Computed properties of NaAlP2Se6 (C2)

The starting structure is a guess, made by putting other elements into another crystal's structure, and relaxing or resizing it with learned potentials.

The geometry is from HSE06+D3 (VASP, 370 eV cutoff) under symmetry constraints. Values from r2SCAN+D3(BJ) (our DFT code) and the machine-learned potential MACE-MPA-0+D3(BJ) follow a separate relaxation.

Computing times, on virtual CPUs of a shared AMD EPYC server
Method | k-points | One run
HSE06+D3 (VASP) | 3×3×2 | not given
r2SCAN+D3(BJ) (our DFT code) | 5×5×4 | 1.8 min on 1 CPU
r2SCAN+rVV10 (our DFT code) | 5×5×4 | 57 s on 1 CPU
HSE12 (VASP) | 3×3×2 | not given
MACE-MPA-0+D3(BJ) | n/a | under 1 s on 1 CPU
One run is the wall time to compute the 10-atom cell from scratch, at fixed geometry with those k-points, plus any analysis of its bands, orbitals and charges, which differs between methods. Semilocal runs correct the energies, forces and stresses of HSE06+D3 (VASP) for a coarse k-mesh, and a single run's time leaves them out.

The formation energy's elemental references include orthorhombic P. HSE06+D3 (VASP): In tests on layered crystals, this functional mostly had a layer's own lattice within 1%, but put the layers 2 to 3% too far apart. The HSE06+D3 k-mesh is coarse, which can put its gap about 0.05 eV off.

The crystal is monoclinic (C2). Its primitive cell in fractional coordinates:
a, b, c = 6.409, 6.409, 7.217 Å; α, β, γ = 98.03°, 98.03°, 120.04°
Na 0.9996 0.0004 0
Al 0.3334 0.6666 0
P 0.7164 0.3841 0.1592
P 0.6159 0.2836 0.8408
Se 0.6936 0.7129 0.2484
Se 0.2871 0.3064 0.7516
Se 0.5386 0.9041 0.7542
Se 0.0959 0.4614 0.2458
Se 0.4421 0.0592 0.2463
Se 0.9408 0.5579 0.7537

Property | Method and value
Band gap (eV) | HSE06+D3 gives 2.93, r2SCAN+D3(BJ) gives 2.38
Formation energy (eV/atom) | r2SCAN+D3(BJ) gives −0.596, MACE-MPA-0+D3(BJ) gives −0.528
Volume per atom (Å³) | HSE06+D3 gives 24.64, r2SCAN+D3(BJ) gives 24.13, MACE-MPA-0+D3(BJ) gives 23.84
Bulk modulus (GPa) | MACE-MPA-0+D3(BJ) gives 30

In HSE06+D3 the gap is indirect; the conduction edge is mainly Se p, Al s and Se s. rVV10 in our DFT code disagrees on the band gap, giving 1.58 eV.

At 0 K, rVV10 in our DFT code finds no imaginary vibration at the zone centre.